Relaxed structures from a DFT study of Cl at the coincidence interface of Cu(111) with C-terminated 3C-SiC(-1-1-1)

They can include metastable forms and reference structures, such as a clean host or a free molecule. Learned potentials proposed many of the starting structures, and made any amorphous part.

A periodic cell (ClCu107), relaxed in r2SCAN:
108
Lattice="10.727 0 0 0 10.727 0 0 0 10.727" pbc="T T T"
Cu 3.559 0.003 0
Cu 1.784 1.793 0
Cu 5.306 1.848 0.004
Cu 8.999 1.846 0
Cu 0.017 3.596 0.001
Cu 3.557 3.593 0
Cu 7.154 3.591 0.002
Cu 1.787 5.363 0
Cu 5.358 5.361 0
Cu 8.943 5.365 0
Cu 0.018 7.133 0
Cu 3.558 7.131 -0.001
Cu 1.791 8.934 0
Cu 5.302 8.881 -0.001
Cu 0.016 10.723 0
Cl 7.154 10.726 0.002
Cu 1.786 -0.001 1.793
Cu 0.006 1.793 1.794
Cu 3.564 1.796 1.794
Cu 1.785 3.579 1.794
Cu 5.359 3.585 1.796
Cu 8.945 3.587 1.796
Cu 0.003 5.364 1.793
Cu 3.572 5.362 1.794
Cu 7.151 5.366 1.792
Cu 1.789 7.146 1.794
Cu 5.356 7.143 1.794
Cu 8.944 7.143 1.794
Cu 0.01 8.931 1.793
Cu 3.566 8.934 1.795
Cu 7.149 8.881 1.849
Cu 8.998 10.723 1.85
Cu 5.304 0.001 1.85
Cu 7.153 1.845 1.852
Cu 0.017 0 3.595
Cu 3.557 0 3.595
Cu 1.786 1.794 3.58
Cu 5.357 1.794 3.587
Cu 8.944 1.793 3.586
Cu 0.002 3.581 3.579
Cu 3.57 3.58 3.58
Cu 7.152 3.595 3.595
Cu 1.787 5.364 3.579
Cu 5.357 5.365 3.58
Cu 8.944 5.364 3.58
Cu 0.003 7.148 3.58
Cu 3.571 7.146 3.581
Cu 7.152 7.134 3.595
Cu 1.787 8.932 3.579
Cu 5.357 8.931 3.588
Cu 8.944 8.932 3.588
Cu 7.151 10.724 3.594
Cu 1.787 0 5.364
Cu 5.36 -0.001 5.364
Cu 8.941 0 5.363
Cu 0.003 1.794 5.363
Cu 3.572 1.794 5.364
Cu 7.151 1.793 5.362
Cu 1.787 3.579 5.363
Cu 5.357 3.58 5.363
Cu 8.944 3.579 5.362
Cu 0.003 5.364 5.364
Cu 3.571 5.363 5.363
Cu 7.151 5.363 5.364
Cu 1.787 7.147 5.364
Cu 5.357 7.148 5.365
Cu 8.944 7.146 5.364
Cu 0.002 8.932 5.364
Cu 3.571 8.932 5.364
Cu 7.15 8.934 5.365
Cu 0.017 0 7.132
Cu 3.557 -0.001 7.132
Cu 7.15 0.003 7.133
Cu 1.788 1.794 7.148
Cu 5.357 1.794 7.139
Cu 8.944 1.796 7.139
Cu 0.004 3.58 7.146
Cu 3.571 3.579 7.147
Cu 7.149 3.593 7.132
Cu 1.788 5.363 7.148
Cu 5.357 5.362 7.147
Cu 8.944 5.361 7.147
Cu 0.005 7.146 7.147
Cu 3.572 7.146 7.148
Cu 7.149 7.132 7.132
Cu 1.789 8.933 7.147
Cu 5.357 8.934 7.141
Cu 8.944 8.933 7.14
Cu 1.789 0 8.934
Cu 5.304 0.003 8.878
Cu 0.008 1.793 8.932
Cu 3.564 1.795 8.934
Cu 7.152 1.845 8.878
Cu 1.786 3.58 8.933
Cu 5.358 3.584 8.933
Cu 8.945 3.584 8.933
Cu 0.002 5.365 8.933
Cu 3.572 5.362 8.934
Cu 7.151 5.361 8.935
Cu 1.79 7.147 8.933
Cu 5.357 7.14 8.932
Cu 8.943 7.142 8.93
Cu 0.011 8.931 8.933
Cu 3.568 8.934 8.933
Cu 7.148 8.882 8.876
Cu 8.997 10.726 8.877
Cu 7.148 7.136 10.725
Cu 8.996 8.878 10.723

A periodic cell (ClCu108), relaxed in r2SCAN:
109
Lattice="10.727 0 0 0 10.727 0 0 0 10.727" pbc="T T T"
Cu 3.536 0.023 0.033
Cu 7.179 0.029 0.038
Cu 10.708 0.019 0.027
Cu 1.763 1.804 0.026
Cu 8.95 1.804 0.026
Cu 3.55 3.571 0.022
Cu 7.167 3.574 0.029
Cu 10.722 3.572 0.022
Cu 1.765 5.339 0.025
Cu 8.95 5.343 0.025
Cu 3.538 7.12 0.034
Cu 7.178 7.115 0.037
Cu 10.712 7.124 0.025
Cu 5.358 1.849 0.078
Cu 5.355 5.295 0.077
Cu 1.691 8.936 0.114
Cu 8.982 8.933 0.051
Cu 5.406 8.936 0.362
Cu 1.763 0.018 1.814
Cu 8.949 0.019 1.809
Cu 3.55 1.8 1.808
Cu 7.165 1.804 1.811
Cu 10.72 1.798 1.805
Cu 1.772 3.572 1.803
Cu 5.357 3.572 1.825
Cu 8.945 3.574 1.804
Cu 3.55 5.344 1.81
Cu 7.164 5.341 1.81
Cu 10.722 5.346 1.805
Cu 1.765 7.125 1.813
Cu 8.951 7.124 1.81
Cu 3.521 8.935 1.845
Cu 10.701 8.935 1.829
Cu 5.359 0.058 1.852
Cu 5.356 7.086 1.852
Cu 7.221 8.935 1.861
Cu 3.552 0.014 3.577
Cu 7.166 0.022 3.575
Cu 10.722 0.015 3.58
Cu 1.772 1.797 3.579
Cu 5.356 1.816 3.574
Cu 8.946 1.799 3.579
Cu 3.554 3.571 3.58
Cu 7.161 3.572 3.58
Cu 10.722 3.572 3.58
Cu 1.772 5.346 3.581
Cu 5.357 5.328 3.576
Cu 8.946 5.346 3.58
Cu 3.551 7.129 3.578
Cu 7.165 7.122 3.576
Cu 10.722 7.129 3.581
Cu 1.752 8.935 3.576
Cu 5.362 8.935 3.584
Cu 8.966 8.935 3.575
Cu 1.764 0.018 5.346
Cu 8.95 0.018 5.348
Cu 5.358 0.07 5.297
Cu 3.552 1.801 5.35
Cu 7.165 1.803 5.347
Cu 5.356 3.57 5.333
Cu 3.551 5.341 5.349
Cu 7.165 5.341 5.348
Cu 1.767 7.126 5.348
Cu 5.356 7.074 5.297
Cu 8.951 7.125 5.348
Cu 3.51 8.936 5.307
Cu 7.234 8.936 5.285
Cu 10.705 8.935 5.33
Cu 10.722 1.797 5.354
Cu 1.773 3.57 5.356
Cu 8.945 3.572 5.355
Cu 10.724 5.346 5.355
Cu 5.411 8.935 6.748
Cu 3.54 0.024 7.126
Cu 7.176 0.027 7.121
Cu 10.71 0.018 7.133
Cu 1.766 1.803 7.135
Cu 5.359 1.844 7.088
Cu 8.949 1.802 7.132
Cu 3.552 3.57 7.138
Cu 7.165 3.572 7.129
Cu 10.722 3.571 7.137
Cu 1.766 5.337 7.134
Cu 5.357 5.299 7.086
Cu 8.952 5.343 7.132
Cu 3.538 7.119 7.124
Cu 7.177 7.116 7.122
Cu 10.714 7.127 7.132
Cu 1.7 8.938 7.052
Cu 8.98 8.934 7.111
Cu 8.98 0.041 8.943
Cu 1.694 0.102 8.943
Cu 3.515 1.838 8.945
Cu 10.702 1.821 8.942
Cu 7.229 1.859 8.943
Cu 1.751 3.57 8.943
Cu 5.362 3.572 8.944
Cu 8.966 3.573 8.942
Cu 3.513 5.304 8.943
Cu 7.229 5.285 8.94
Cu 10.704 5.322 8.942
Cu 1.696 7.042 8.941
Cu 8.982 7.102 8.942
Cu 0.022 8.935 8.943
Cl 5.197 8.934 8.909
Cu 5.41 0.379 8.955
Cu 5.408 6.762 8.954
Cu 3.056 8.935 8.957
Cu 7.431 8.936 8.951

A periodic cell (C36ClCu90Si36), relaxed in r2SCAN with the first 31 atoms held:
163
Lattice="8.8487 2.1895 0 -6.3205 6.5684 0 0 0 24.6943" pbc="T T T"
C 0.001 0.001 20.831
C 5.888 1.471 20.833
C -2.095 2.19 20.832
C 0.859 2.926 20.833
C 3.794 3.65 20.831
C -1.263 5.11 20.837
C 1.683 5.849 20.832
C 4.634 6.554 20.833
C -3.376 7.291 20.832
Si -0.4 1.711 21.481
Si 2.542 2.426 21.503
Si 5.48 3.178 21.503
Si -2.523 3.886 21.495
Si 0.427 4.63 21.495
Si 3.36 5.346 21.503
Si -4.638 6.063 21.481
Si -1.692 6.813 21.495
Si 1.25 7.556 21.481
Cu 0.001 0.001 23.526
Cu -1.202 2.199 23.702
Cu 1.297 2.203 23.661
Cu 3.759 2.185 23.695
Cu 6.296 2.212 23.661
Cu 2.542 4.413 23.695
Cu 5.08 4.353 23.695
Cu -3.814 6.512 23.702
Cu 3.789 6.536 23.661
Cu 1.228 6.618 23.702
Cu -2.509 4.327 23.794
Cu 0.038 4.422 23.794
Cu -1.317 6.581 23.794
Cu 0.02 1.452 1.043
Cu -5.071 5.828 1.043
Cu 1.265 8.05 1.043
Cu 2.54 1.448 1.08
Cu 5.061 1.483 1.101
Cu -1.248 3.648 1.114
Cu 1.284 3.638 1.099
Cu 3.795 3.651 1.099
Cu 6.329 3.667 1.08
Cu -2.536 5.829 1.113
Cu 2.513 5.837 1.08
Cu 5.038 5.832 1.1
Cu -0.002 5.854 1.113
Cu 1.274 0.722 3.116
Cu -2.526 2.925 3.147
Cu 0.016 2.908 3.137
Cu 2.542 2.909 3.143
Cu 5.069 2.934 3.144
Cu 7.596 2.926 3.117
Cu -3.8 5.107 3.139
Cu 1.268 5.104 3.147
Cu 3.785 5.109 3.144
Cu -2.515 7.301 3.148
Cu 0.011 7.314 3.138
Cu 2.526 7.3 3.117
Cu -1.257 5.11 3.154
Cu -1.256 2.192 5.189
Cu 1.279 2.179 5.19
Cu 3.815 2.192 5.194
Cu 6.335 2.198 5.189
Cu -2.526 4.385 5.196
Cu 0.007 4.368 5.196
Cu 2.534 4.365 5.196
Cu 5.055 4.388 5.194
Cu -6.312 6.568 5.174
Cu -3.781 6.566 5.188
Cu -1.246 6.569 5.195
Cu 1.27 6.566 5.188
Cu 3.79 6.569 5.19
Cu 0.008 1.458 7.233
Cu 2.567 1.465 7.231
Cu 6.315 3.667 7.231
Cu -5.041 5.845 7.233
Cu 2.535 5.813 7.23
Cu 1.282 8.023 7.233
Cu 5.088 1.461 7.253
Cu 1.271 3.631 7.253
Cu 3.805 3.647 7.268
Cu -1.266 3.653 7.254
Cu -2.503 5.848 7.254
Cu 0.018 5.823 7.253
Cu 5.058 5.851 7.253
Cu 1.303 0.758 9.25
Cu 7.564 2.925 9.248
Cu 2.559 7.263 9.249
Cu -2.551 2.941 9.318
Cu -0.026 2.902 9.304
Cu 2.542 2.908 9.323
Cu 5.08 2.922 9.323
Cu -1.245 5.109 9.32
Cu 1.283 5.063 9.317
Cu 3.802 5.113 9.323
Cu -3.769 5.154 9.305
Cu -2.473 7.32 9.319
Cu 0.053 7.269 9.304
Cu 1.351 6.417 11.349
Cu 6.258 2.073 11.355
Cu -1.412 2.202 11.35
Cu 3.778 2.23 11.436
Cu 1.214 2.31 11.356
Cu -0.054 4.342 11.404
Cu 5.053 4.335 11.436
Cu 2.596 4.381 11.433
Cu -2.504 4.461 11.402
Cu -1.181 6.523 11.406
Cu 3.948 6.562 11.355
Cu -3.688 6.704 11.351
Cl 2.53 8.754 11.71
C 3.794 3.65 13.232
C -1.262 5.11 13.222
C 2.949 0.737 13.279
C 0.832 2.915 13.275
C -4.21 4.394 13.278
C 6.74 4.374 13.277
C 1.695 5.839 13.28
C -0.408 8.02 13.276
C 0.002 0 13.511
Si 2.523 2.438 13.872
Si 5.479 3.156 13.872
Si -2.523 3.893 13.877
Si 0.422 4.626 13.878
Si 3.38 5.357 13.873
Si -1.686 6.81 13.877
Si -0.443 1.765 13.954
Si -4.568 6.073 13.955
Si 1.225 7.491 13.956
C -0.424 1.711 15.827
C 2.53 2.438 15.782
C 5.476 3.162 15.782
C -2.523 3.897 15.786
C 0.418 4.624 15.786
C 3.376 5.351 15.783
C -4.625 6.084 15.828
C -1.682 6.808 15.786
C 1.262 7.535 15.828
Si 1.271 1.226 16.43
Si 4.213 1.946 16.412
Si 7.155 2.678 16.43
Si -0.843 3.418 16.435
Si 2.109 4.139 16.412
Si 5.061 4.865 16.412
Si -2.937 5.593 16.434
Si -0.007 6.319 16.435
Si 2.956 7.047 16.431
C 1.267 1.219 18.317
C 4.211 1.945 18.307
C 7.162 2.677 18.317
C -0.838 3.411 18.32
C 2.109 4.141 18.308
C 5.062 4.864 18.307
C -2.946 5.591 18.32
C -0.004 6.326 18.32
C 2.952 7.054 18.317
Si 0.002 0.001 18.936
Si 5.895 1.464 18.943
Si -2.101 2.192 18.943
Si 0.851 2.924 18.943
Si 3.794 3.65 18.937
Si 1.684 5.842 18.943
Si 4.637 6.562 18.943
Si -3.37 7.295 18.943
Si -1.263 5.11 18.955

A periodic cell (C36ClCu90Si36), relaxed in r2SCAN with the first 31 atoms held:
163
Lattice="8.8487 2.1895 0 -6.3205 6.5684 0 0 0 24.6943" pbc="T T T"
C 0.001 0.001 20.831
C 5.888 1.471 20.833
C -2.095 2.19 20.832
C 0.859 2.926 20.833
C 3.794 3.65 20.831
C -1.263 5.11 20.837
C 1.683 5.849 20.832
C 4.634 6.554 20.833
C -3.376 7.291 20.832
Si -0.4 1.711 21.481
Si 2.542 2.426 21.503
Si 5.48 3.178 21.503
Si -2.523 3.886 21.495
Si 0.427 4.63 21.495
Si 3.36 5.346 21.503
Si -4.638 6.063 21.481
Si -1.692 6.813 21.495
Si 1.25 7.556 21.481
Cu 0.001 0.001 23.526
Cu -1.202 2.199 23.702
Cu 1.297 2.203 23.661
Cu 3.759 2.185 23.695
Cu 6.296 2.212 23.661
Cu 2.542 4.413 23.695
Cu 5.08 4.353 23.695
Cu -3.814 6.512 23.702
Cu 3.789 6.536 23.661
Cu 1.228 6.618 23.702
Cu -2.509 4.327 23.794
Cu 0.038 4.422 23.794
Cu -1.317 6.581 23.794
Cu 0.04 1.416 1.036
Cu -5.048 5.79 1.042
Cu 1.286 8.012 1.045
Cu 2.562 1.411 1.081
Cu 5.082 1.448 1.103
Cu -1.228 3.612 1.11
Cu 1.304 3.601 1.095
Cu 3.816 3.613 1.097
Cu 6.349 3.628 1.083
Cu -2.513 5.794 1.112
Cu 0.02 5.819 1.113
Cu 2.534 5.8 1.08
Cu 5.06 5.792 1.1
Cu 1.31 0.65 3.111
Cu 0.054 2.837 3.134
Cu 2.582 2.841 3.14
Cu -2.483 2.853 3.146
Cu 7.637 2.854 3.117
Cu -3.755 5.034 3.137
Cu 1.308 5.032 3.143
Cu 3.826 5.036 3.144
Cu -2.475 7.232 3.144
Cu 0.052 7.245 3.142
Cu 2.57 7.231 3.117
Cu 5.108 2.863 3.151
Cu -1.216 5.043 3.152
Cu -1.198 2.082 5.193
Cu 1.336 2.069 5.179
Cu 3.863 2.087 5.195
Cu 6.393 2.098 5.197
Cu -2.46 4.279 5.191
Cu 0.064 4.266 5.191
Cu 2.591 4.267 5.196
Cu 5.119 4.284 5.2
Cu -3.719 6.464 5.177
Cu -1.189 6.472 5.196
Cu 1.333 6.464 5.183
Cu 3.854 6.463 5.186
Cu 2.597 8.652 5.179
Cu 0.084 1.311 7.244
Cu 2.625 1.307 7.248
Cu 5.145 1.339 7.245
Cu 1.347 3.479 7.222
Cu -4.95 5.709 7.218
Cu -2.419 5.707 7.247
Cu 0.1 5.694 7.238
Cu 2.625 5.7 7.236
Cu 5.153 5.716 7.245
Cu 1.356 7.892 7.235
Cu -1.179 3.506 7.256
Cu 3.881 3.51 7.252
Cu 6.399 3.522 7.266
Cu 1.389 4.885 9.236
Cu 1.366 0.556 9.314
Cu 0.091 2.719 9.306
Cu 2.636 2.712 9.287
Cu 7.663 2.734 9.313
Cu -2.438 2.771 9.329
Cu -1.118 4.93 9.309
Cu -3.659 4.978 9.293
Cu 3.921 4.958 9.288
Cu -2.382 7.126 9.32
Cu 0.109 7.127 9.268
Cu 2.664 7.155 9.254
Cu 5.149 2.763 9.354
Cu 2.865 4.007 11.333
Cu 4.088 6.472 11.337
Cu 2.611 8.622 11.34
Cu 6.385 1.902 11.368
Cu -1.247 1.956 11.368
Cu 1.338 2.026 11.388
Cu 0.083 4.047 11.406
Cu -2.355 4.233 11.384
Cu -1.105 6.288 11.392
Cu -3.676 6.47 11.374
Cu 3.941 1.895 11.454
Cu 5.227 4.205 11.466
Cl 1.697 5.987 11.718
C 0.819 2.968 13.245
C 3.768 3.702 13.25
C -1.268 5.14 13.23
C -0.018 0.037 13.319
C 2.943 0.775 13.257
C 5.886 1.485 13.29
C -2.14 2.224 13.257
C -4.229 4.421 13.291
C 1.674 5.899 13.521
Si -0.446 1.74 13.87
Si 2.508 2.475 13.862
Si 5.459 3.19 13.876
Si -2.544 3.924 13.88
Si 0.366 4.62 13.945
Si -4.65 6.126 13.877
Si -1.701 6.843 13.88
Si 3.421 5.379 13.959
Si 1.232 7.654 13.973
C -0.438 1.738 15.786
C 2.515 2.463 15.774
C 5.463 3.191 15.787
C -2.533 3.921 15.788
C 0.407 4.647 15.819
C 3.369 5.379 15.829
C -4.64 6.113 15.791
C -1.696 6.833 15.786
C 1.249 7.579 15.842
Si 1.252 1.245 16.408
Si 4.199 1.97 16.409
Si 7.149 2.718 16.433
Si -0.858 3.427 16.434
Si 2.1 4.155 16.43
Si 5.06 4.889 16.432
Si -2.96 5.62 16.419
Si -0.018 6.355 16.437
Si 2.948 7.092 16.434
C 1.258 1.234 18.306
C 4.203 1.96 18.306
C 7.156 2.698 18.32
C -0.845 3.422 18.32
C 2.103 4.153 18.317
C 5.058 4.879 18.319
C -2.955 5.606 18.312
C -0.01 6.343 18.321
C 2.946 7.073 18.32
Si -0.004 0.018 18.935
Si 2.942 0.738 18.938
Si 5.889 1.48 18.942
Si -2.105 2.206 18.95
Si 0.843 2.933 18.942
Si 3.789 3.662 18.942
Si -4.218 4.389 18.944
Si 1.678 5.857 18.943
Si -1.271 5.123 18.95

A periodic cell (C36ClCu90Si36), relaxed in r2SCAN with the first 31 atoms held:
163
Lattice="8.8487 2.1895 0 -6.3205 6.5684 0 0 0 24.6943" pbc="T T T"
C 0.001 0.001 20.831
C 5.888 1.471 20.833
C -2.095 2.19 20.832
C 0.859 2.926 20.833
C 3.794 3.65 20.831
C -1.263 5.11 20.837
C 1.683 5.849 20.832
C 4.634 6.554 20.833
C -3.376 7.291 20.832
Si -0.4 1.711 21.481
Si 2.542 2.426 21.503
Si 5.48 3.178 21.503
Si -2.523 3.886 21.495
Si 0.427 4.63 21.495
Si 3.36 5.346 21.503
Si -4.638 6.063 21.481
Si -1.692 6.813 21.495
Si 1.25 7.556 21.481
Cu 0.001 0.001 23.526
Cu -1.202 2.199 23.702
Cu 1.297 2.203 23.661
Cu 3.759 2.185 23.695
Cu 6.296 2.212 23.661
Cu 2.542 4.413 23.695
Cu 5.08 4.353 23.695
Cu -3.814 6.512 23.702
Cu 3.789 6.536 23.661
Cu 1.228 6.618 23.702
Cu -2.509 4.327 23.794
Cu 0.038 4.422 23.794
Cu -1.317 6.581 23.794
Cu -0.002 1.496 1.045
Cu -5.095 5.87 1.037
Cu 1.242 8.089 1.04
Cu 2.517 1.49 1.079
Cu 5.038 1.524 1.099
Cu -1.268 3.689 1.112
Cu 1.263 3.677 1.103
Cu 3.772 3.692 1.098
Cu 6.307 3.707 1.082
Cu -2.558 5.87 1.107
Cu -0.022 5.893 1.111
Cu 2.492 5.877 1.08
Cu 5.016 5.873 1.1
Cu 1.226 0.802 3.114
Cu -2.567 3.002 3.143
Cu -0.029 2.989 3.14
Cu 2.503 2.988 3.148
Cu 5.026 3.01 3.149
Cu 7.553 3.003 3.117
Cu -3.844 5.188 3.129
Cu -1.299 5.19 3.15
Cu 1.23 5.181 3.145
Cu 3.744 5.185 3.144
Cu -2.56 7.378 3.142
Cu -0.031 7.391 3.135
Cu 2.484 7.381 3.114
Cu -0.057 0.114 5.179
Cu -1.32 2.303 5.187
Cu 1.214 2.297 5.185
Cu 3.751 2.3 5.201
Cu 6.274 2.309 5.192
Cu -2.595 4.502 5.18
Cu -0.054 4.489 5.191
Cu 2.476 4.484 5.201
Cu 5.003 4.503 5.196
Cu -3.853 6.685 5.179
Cu -1.313 6.688 5.189
Cu 1.211 6.68 5.185
Cu 3.729 6.681 5.181
Cu -0.075 1.606 7.231
Cu 2.461 1.616 7.237
Cu -1.362 3.816 7.218
Cu 1.191 3.795 7.241
Cu 3.744 3.803 7.244
Cu -5.133 5.98 7.224
Cu -2.609 6.011 7.233
Cu -0.071 5.988 7.242
Cu 2.459 5.981 7.248
Cu 1.199 8.169 7.245
Cu 5.005 1.612 7.26
Cu 6.252 3.806 7.255
Cu 4.978 6.004 7.257
Cu -0.144 3.11 9.227
Cu 1.18 0.903 9.263
Cu 3.713 0.964 9.311
Cu -2.639 3.129 9.317
Cu 2.464 3.116 9.264
Cu 4.999 3.109 9.333
Cu 7.51 3.087 9.306
Cu -3.884 5.336 9.315
Cu -1.395 5.325 9.272
Cu 1.166 5.274 9.297
Cu 3.706 5.291 9.315
Cu -0.06 7.461 9.317
Cu 2.457 7.468 9.314
Cu -0.05 0.139 11.338
Cu -1.54 2.32 11.346
Cu -0.299 4.746 11.324
Cu 6.27 2.298 11.385
Cu 3.715 2.494 11.415
Cu -2.667 4.638 11.425
Cu 4.924 4.58 11.436
Cu 2.454 4.68 11.407
Cu 1.217 6.714 11.385
Cu 3.793 6.808 11.379
Cu -3.827 6.895 11.353
Cu -1.368 6.875 11.389
Cl 0.882 2.767 11.719
C 3.813 3.615 13.245
C -1.231 5.066 13.238
C 1.713 5.782 13.246
C -2.072 2.153 13.297
C -4.175 4.351 13.26
C -3.337 7.274 13.284
C -0.394 7.982 13.254
C 2.557 8.721 13.319
C 0.872 2.859 13.523
Si 5.505 3.12 13.867
Si -2.497 3.854 13.883
Si 0.431 4.639 13.94
Si 3.404 5.324 13.867
Si -4.605 6.053 13.878
Si -1.657 6.774 13.883
Si 1.292 7.501 13.871
Si -0.445 1.609 13.975
Si 2.623 2.379 13.96
C -0.408 1.671 15.842
C 2.559 2.409 15.83
C 5.496 3.132 15.782
C -2.506 3.871 15.788
C 0.438 4.601 15.817
C 3.393 5.327 15.777
C -4.61 6.058 15.792
C -1.662 6.784 15.789
C 1.28 7.507 15.786
Si 1.287 1.184 16.435
Si 4.245 1.917 16.434
Si 7.172 2.638 16.431
Si -0.831 3.384 16.437
Si 2.133 4.121 16.429
Si 5.077 4.84 16.409
Si -2.93 5.571 16.42
Si 0.017 6.309 16.434
Si 2.97 7.032 16.409
C 1.278 1.201 18.32
C 4.226 1.929 18.32
C 7.171 2.657 18.318
C -0.829 3.394 18.321
C 2.121 4.128 18.316
C 5.071 4.848 18.306
C -2.938 5.578 18.313
C 0.008 6.315 18.32
C 2.961 7.04 18.306
Si -2.093 2.177 18.942
Si 0.859 2.909 18.944
Si 3.805 3.637 18.942
Si 1.694 5.833 18.942
Si 4.644 6.551 18.938
Si -3.361 7.279 18.944
Si -0.414 8.018 18.95
Si 2.538 8.743 18.935
Si -1.255 5.098 18.95

A periodic cell (C36ClCu90Si36), relaxed in r2SCAN with the first 31 atoms held:
163
Lattice="8.8487 2.1895 0 -6.3205 6.5684 0 0 0 24.6943" pbc="T T T"
C 0.001 0.001 20.831
C 5.888 1.471 20.833
C -2.095 2.19 20.832
C 0.859 2.926 20.833
C 3.794 3.65 20.831
C -1.263 5.11 20.837
C 1.683 5.849 20.832
C 4.634 6.554 20.833
C -3.376 7.291 20.832
Si -0.4 1.711 21.481
Si 2.542 2.426 21.503
Si 5.48 3.178 21.503
Si -2.523 3.886 21.495
Si 0.427 4.63 21.495
Si 3.36 5.346 21.503
Si -4.638 6.063 21.481
Si -1.692 6.813 21.495
Si 1.25 7.556 21.481
Cu 0.001 0.001 23.526
Cu -1.202 2.199 23.702
Cu 1.297 2.203 23.661
Cu 3.759 2.185 23.695
Cu 6.296 2.212 23.661
Cu 2.542 4.413 23.695
Cu 5.08 4.353 23.695
Cu -3.814 6.512 23.702
Cu 3.789 6.536 23.661
Cu 1.228 6.618 23.702
Cu -2.509 4.327 23.794
Cu 0.038 4.422 23.794
Cu -1.317 6.581 23.794
Cu 0.049 1.435 1.04
Cu -5.04 5.809 1.049
Cu 1.295 8.029 1.045
Cu 2.57 1.43 1.082
Cu 5.091 1.464 1.103
Cu -1.22 3.628 1.109
Cu 1.313 3.621 1.1
Cu 3.825 3.632 1.101
Cu 6.359 3.646 1.083
Cu -2.504 5.809 1.116
Cu 0.027 5.835 1.113
Cu 2.546 5.819 1.087
Cu 5.069 5.811 1.104
Cu 1.327 0.689 3.12
Cu -2.466 2.885 3.149
Cu 0.071 2.876 3.137
Cu 2.6 2.878 3.145
Cu 5.128 2.895 3.146
Cu 7.659 2.886 3.115
Cu -3.743 5.069 3.145
Cu -2.462 7.265 3.146
Cu 0.069 7.273 3.141
Cu 2.585 7.265 3.131
Cu -1.202 5.069 3.156
Cu 1.326 5.071 3.151
Cu 3.845 5.073 3.155
Cu -1.163 2.135 5.189
Cu 1.363 2.136 5.187
Cu 3.895 2.138 5.193
Cu 6.428 2.144 5.185
Cu -2.444 4.32 5.199
Cu 0.093 4.324 5.204
Cu 2.619 4.324 5.207
Cu 5.149 4.329 5.199
Cu -6.22 6.517 5.195
Cu -3.701 6.513 5.188
Cu -1.167 6.514 5.189
Cu 1.357 6.517 5.208
Cu 3.877 6.512 5.209
Cu 2.657 1.388 7.233
Cu 5.204 1.391 7.229
Cu 6.468 3.597 7.241
Cu -2.401 5.745 7.234
Cu 0.138 1.391 7.25
Cu -1.146 3.578 7.258
Cu 1.371 3.583 7.256
Cu 3.916 3.585 7.253
Cu -4.927 5.766 7.258
Cu 0.122 5.77 7.267
Cu 2.646 5.766 7.275
Cu 5.169 5.76 7.272
Cu 1.401 7.965 7.259
Cu 5.307 2.904 9.227
Cu -2.339 7.104 9.206
Cu 1.402 0.629 9.318
Cu 0.114 2.81 9.327
Cu 7.75 2.829 9.329
Cu -2.397 2.875 9.347
Cu 2.586 2.868 9.255
Cu -3.637 5.037 9.336
Cu -1.074 5.006 9.342
Cu 0.212 7.188 9.323
Cu 2.699 7.213 9.335
Cu 1.425 5.009 9.355
Cu 3.937 5.05 9.359
Cl 4.017 2.052 10.895
Cu 6.523 1.994 11.417
Cu -1.217 2.08 11.383
Cu 1.291 2.086 11.429
Cu 0.201 4.203 11.429
Cu -2.309 4.38 11.417
Cu 1.535 6.397 11.394
Cu -6.178 6.474 11.372
Cu 4.058 6.545 11.402
Cu -3.624 6.561 11.418
Cu 2.762 4.304 11.499
Cu -0.93 6.366 11.489
Cu 5.243 4.388 11.557
C -1.289 5.124 13.245
C 2.889 0.738 13.311
C 0.807 2.951 13.254
C 3.77 3.724 13.276
C -4.236 4.413 13.34
C 6.703 4.399 13.261
C 1.67 5.855 13.336
C -0.434 8.019 13.285
C 8.814 2.204 13.351
Si 2.515 2.464 13.841
Si -0.451 1.721 13.878
Si 5.442 3.165 13.859
Si -2.555 3.912 13.897
Si 0.4 4.647 13.899
Si 3.355 5.388 13.929
Si -4.67 6.108 13.921
Si -1.734 6.835 13.871
Si 1.237 7.555 13.912
C -0.445 1.726 15.789
C 2.51 2.456 15.771
C 5.457 3.174 15.778
C -2.539 3.908 15.797
C 0.399 4.635 15.798
C 3.354 5.376 15.825
C -4.658 6.095 15.824
C -1.706 6.822 15.786
C 1.246 7.552 15.817
Si 1.247 1.236 16.407
Si 4.192 1.96 16.401
Si 7.144 2.69 16.41
Si -0.859 3.42 16.424
Si 2.091 4.151 16.416
Si 5.042 4.877 16.415
Si -2.969 5.609 16.421
Si -0.021 6.34 16.42
Si 2.93 7.073 16.439
C 1.254 1.23 18.309
C 4.199 1.954 18.305
C 7.153 2.688 18.311
C -0.848 3.416 18.318
C 2.097 4.147 18.314
C 5.053 4.87 18.314
C -2.959 5.599 18.317
C -0.015 6.335 18.317
C 2.938 7.065 18.329
Si -0.009 0.011 18.93
Si 2.938 0.733 18.934
Si 5.886 1.472 18.934
Si -2.109 2.198 18.938
Si 0.84 2.929 18.938
Si 3.784 3.656 18.934
Si -1.273 5.116 18.945
Si 1.672 5.85 18.939
Si 4.625 6.57 18.938
